Relaxed structures from a DFT study of the gas-phase protolysis TiBr4 + CH3OH → Ti(CH3O)Br3 + HBr

They can include metastable forms and fragments. Learned potentials proposed many of the starting structures.

A free molecule (3 Br, 1 C, 3 H, 1 O and 1 Ti atoms, singlet), relaxed in ωB97X-D3(BJ):
9
pbc="F F F"
Ti -0.353 1.291 -0.552
Br -0.002 2.912 1.083
Br -2.596 1.252 -1.181
Br 0.996 1.706 -2.405
C 0.407 -1.49 0.636
H 1.165 -1.962 -0.008
H -0.491 -2.124 0.681
H 0.815 -1.348 1.648
O 0.06 -0.236 0.098

The reactants' complex (4 Br, 1 C, 4 H, 1 O and 1 Ti atoms, singlet), relaxed in ωB97X-D3(BJ):
11
pbc="F F F"
Ti -0.165 0.353 1.493
Br -0.417 1.294 3.603
Br -1.66 1.724 0.333
Br -0.931 -1.806 2.11
Br 2.084 0.916 1.178
C 0.319 -0.172 -1.723
H 1.076 0.611 -1.6
H 0.7 -0.951 -2.398
H -0.609 0.27 -2.117
O 0.094 -0.735 -0.421
H -0.491 -1.504 -0.459
